Relaxed crystal structures

LiLaTc2O6 (R3), relaxed in HSE06:
{"group": "R3", "cell": {"a": 5.464, "c": 13.445}, "sites": [["La", "3a", 0, 0, 0.253], ["Li", "3a", 0, 0, 0.785], ["Tc", "3a", 0, 0, 0.0023], ["Tc", "3a", 0, 0, 0.4986], ["O", "9b", 0.4323, 0.0078, 0.2463], ["O", "9b", 0.5912, -0.0003, 0.75]]}

LiLaRe2O6 (R3), relaxed in HSE06:
{"group": "R3", "cell": {"a": 5.496, "c": 13.473}, "sites": [["La", "3a", 0, 0, 0.253], ["Li", "3a", 0, 0, 0.7855], ["Re", "3a", 0, 0, 0.0019], ["Re", "3a", 0, 0, 0.4982], ["O", "9b", 0.4308, 0.0084, 0.2457], ["O", "9b", 0.5924, -0.0007, 0.75]]}

KLaRe2O6 (Pmn21), relaxed in HSE06:
{"group": "Pmn2_1", "cell": {"a": 7.897, "b": 5.599, "c": 5.603}, "sites": [["La", "2a", 0, 0.7742, 0.988], ["K", "2a", 0, 0.2606, 0.4967], ["Re", "4b", 0.2505, 0.7484, 0.4963], ["O", "2a", 0, 0.238, 0.0386], ["O", "2a", 0, 0.7463, 0.4261], ["O", "4b", 0.224, 0.0115, 0.7346], ["O", "4b", 0.2166, 0.5275, 0.7739]]}

BaLa2Re4O12 (Pm), relaxed in HSE06:
{"group": "Pm", "cell": {"a": 5.597, "b": 7.903, "c": 5.593, "beta": 89.89}, "sites": [["La", "1a", 0.774, 0, 0.988], ["La", "1b", 0.2284, 0.5, 0.4859], ["Ba", "1a", 0.2607, 0, 0.4936], ["Re", "2c", 0.7512, 0.258, 0.4975], ["Re", "2c", 0.2551, 0.257, 0.9961], ["O", "1a", 0.2311, 0, 0.0315], ["O", "1b", 0.7535, 0.5, 0.5499], ["O", "1a", 0.7559, 0, 0.4267], ["O", "1b", 0.2672, 0.5, 0.9261], ["O", "2c", 0.0163, 0.227, 0.7333], ["O", "2c", 0.9961, 0.2801, 0.2397], ["O", "2c", 0.5259, 0.2092, 0.7693], ["O", "2c", 0.4744, 0.2781, 0.2761]]}

SrLa2Re4O12 (Pm), relaxed in HSE06:
{"group": "Pm", "cell": {"a": 5.566, "b": 7.859, "c": 5.56, "beta": 89.77}, "sites": [["La", "1a", 0.779, 0, 0.99], ["La", "1b", 0.2219, 0.5, 0.4883], ["Sr", "1a", 0.2727, 0, 0.4975], ["Re", "2c", 0.75, 0.2562, 0.4972], ["Re", "2c", 0.2534, 0.2552, 0.9975], ["O", "1a", 0.2334, 0, 0.0525], ["O", "1b", 0.755, 0.5, 0.5547], ["O", "1a", 0.7499, 0, 0.4261], ["O", "1b", 0.2663, 0.5, 0.9258], ["O", "2c", 0.0289, 0.2177, 0.7198], ["O", "2c", 0.9833, 0.2802, 0.2286], ["O", "2c", 0.527, 0.2036, 0.7725], ["O", "2c", 0.4612, 0.2758, 0.2885]]}

SrLa2Re4O12 (Pmm2), relaxed in HSE06:
{"group": "Pmm2", "cell": {"a": 5.578, "b": 7.865, "c": 5.653}, "sites": [["Sr", "1a", 0, 0, 0], ["La", "1b", 0, 0.5, 0.0083], ["La", "1c", 0.5, 0, 0.5096], ["Re", "2g", 0, 0.255, 0.4989], ["Re", "2h", 0.5, 0.2548, 0.997], ["O", "1a", 0, 0, 0.4288], ["O", "1b", 0, 0.5, 0.589], ["O", "1c", 0.5, 0, 0.0851], ["O", "1d", 0.5, 0.5, 0.9188], ["O", "4i", 0.2322, 0.2863, 0.2277], ["O", "4i", 0.2516, 0.1987, 0.7443]]}

SrLa2Re4O12 (Pm), relaxed in r2SCANh:
{"group": "Pm", "cell": {"a": 5.558, "b": 7.864, "c": 5.572, "beta": 89.71}, "sites": [["La", "1a", 0.779, 0, 0.99], ["La", "1b", 0.2293, 0.5, 0.4878], ["Sr", "1a", 0.274, 0, 0.4958], ["Re", "2c", 0.7533, 0.2564, 0.4959], ["Re", "2c", 0.2559, 0.2554, 0.9959], ["O", "1a", 0.2362, 0, 0.0503], ["O", "1b", 0.7531, 0.5, 0.5539], ["O", "1a", 0.7563, 0, 0.4265], ["O", "1b", 0.271, 0.5, 0.9258], ["O", "2c", 0.0322, 0.2191, 0.7181], ["O", "2c", 0.9859, 0.281, 0.227], ["O", "2c", 0.5291, 0.2034, 0.7701], ["O", "2c", 0.4649, 0.2739, 0.286]]}

SrLa2Re4O12 (R3), relaxed in HSE06:
{"group": "R3", "cell": {"a": 12.986, "c": 15.735}, "sites": [["Sr", "3a", 0, 0, 0], ["Sr", "3a", 0, 0, 0.2062], ["Sr", "3a", 0, 0, 0.5609], ["La", "9b", 0.1897, 0.8098, 0.9721], ["La", "9b", 0.1972, 0.8007, 0.4655], ["Re", "9b", 0.0459, 0.4597, 0.3229], ["Re", "9b", 0.0466, 0.458, 0.8247], ["Re", "9b", 0.1223, 0.747, 0.2436], ["Re", "9b", 0.1251, 0.7474, 0.7444], ["O", "9b", 0.004, 0.6359, 0.0213], ["O", "9b", 0.0053, 0.6328, 0.5218], ["O", "9b", 0.0213, 0.3475, 0.0613], ["O", "9b", 0.0235, 0.3504, 0.5606], ["O", "9b", 0.0776, 0.8661, 0.0706], ["O", "9b", 0.0811, 0.856, 0.5663], ["O", "9b", 0.1035, 0.8931, 0.2613], ["O", "9b", 0.1058, 0.8906, 0.7597], ["O", "9b", 0.2009, 0.0701, 0.6522], ["O", "9b", 0.2026, 0.073, 0.158], ["O", "9b", 0.2183, 0.1097, 0.9706], ["O", "9b", 0.2193, 0.7763, 0.1383]]}

SrLa2Re4O12 (R3), no spin, relaxed in HSE06:
{"group": "R3", "cell": {"a": 12.967, "c": 15.718}, "sites": [["Sr", "3a", 0, 0, 0.0004], ["Sr", "3a", 0, 0, 0.2065], ["Sr", "3a", 0, 0, 0.5696], ["La", "9b", 0.1864, 0.8149, 0.969], ["La", "9b", 0.1922, 0.8051, 0.4635], ["Re", "9b", 0.0448, 0.4592, 0.3238], ["Re", "9b", 0.0462, 0.4599, 0.8259], ["Re", "9b", 0.122, 0.7485, 0.2434], ["Re", "9b", 0.1269, 0.75, 0.7433], ["O", "9b", 0.0054, 0.6387, 0.0196], ["O", "9b", 0.0063, 0.6347, 0.5202], ["O", "9b", 0.0236, 0.3476, 0.06], ["O", "9b", 0.0243, 0.3467, 0.5594], ["O", "9b", 0.0751, 0.8674, 0.0714], ["O", "9b", 0.08, 0.8574, 0.569], ["O", "9b", 0.1034, 0.892, 0.262], ["O", "9b", 0.1091, 0.8922, 0.7586], ["O", "9b", 0.2032, 0.0715, 0.6539], ["O", "9b", 0.2047, 0.0723, 0.1587], ["O", "9b", 0.219, 0.1075, 0.971], ["O", "9b", 0.2188, 0.7762, 0.1417]]}

BaLa2Re4O12 (Amm2), relaxed in HSE06:
{"group": "Amm2", "cell": {"a": 7.87, "b": 7.921, "c": 7.979}, "sites": [["Ba", "2a", 0, 0, 0], ["La", "2b", 0.5, 0, 0.0021], ["La", "2b", 0.5, 0, 0.4902], ["Re", "8f", 0.2451, 0.2499, 0.2461], ["O", "4c", 0.2431, 0, 0.2459], ["O", "4c", 0.2987, 0, 0.746], ["O", "4d", 0, 0.229, 0.7431], ["O", "4e", 0.5, 0.2147, 0.2478], ["O", "8f", 0.2746, 0.2415, 0.9961]]}

BaSrLa4Re8O24 (Pm), relaxed in HSE06:
{"group": "Pm", "cell": {"a": 11.199, "b": 7.853, "c": 5.612, "beta": 90.59}, "sites": [["La", "1a", 0.373, 0, 0.033], ["La", "1a", 0.8751, 0, 0.0298], ["La", "1a", 0.1183, 0, 0.5397], ["La", "1a", 0.6202, 0, 0.5398], ["Sr", "1b", 0.3771, 0.5, 0.0269], ["Ba", "1b", 0.8757, 0.5, 0.0299], ["Re", "2c", 0.1252, 0.256, 0.0365], ["Re", "2c", 0.6218, 0.256, 0.0341], ["Re", "2c", 0.3739, 0.257, 0.5367], ["Re", "2c", 0.8735, 0.255, 0.5354], ["O", "1a", 0.3929, 0, 0.585], ["O", "1a", 0.891, 0, 0.5754], ["O", "1a", 0.1114, 0, -0.0128], ["O", "1a", 0.6039, 0, -0.014], ["O", "1b", 0.3604, 0.5, 0.4935], ["O", "1b", 0.8617, 0.5, 0.5126], ["O", "1b", 0.1367, 0.5, 0.0709], ["O", "1b", 0.6316, 0.5, 0.0708], ["O", "2c", 0.2457, 0.1967, 0.294], ["O", "2c", 0.7462, 0.1981, 0.2881], ["O", "2c", 0.2592, 0.241, 0.807], ["O", "2c", 0.7539, 0.2294, 0.797], ["O", "2c", 0.0017, 0.2611, 0.7807], ["O", "2c", 0.4996, 0.2735, 0.7825], ["O", "2c", 0.4904, 0.2232, 0.271], ["O", "2c", 0.9927, 0.2203, 0.2731]]}
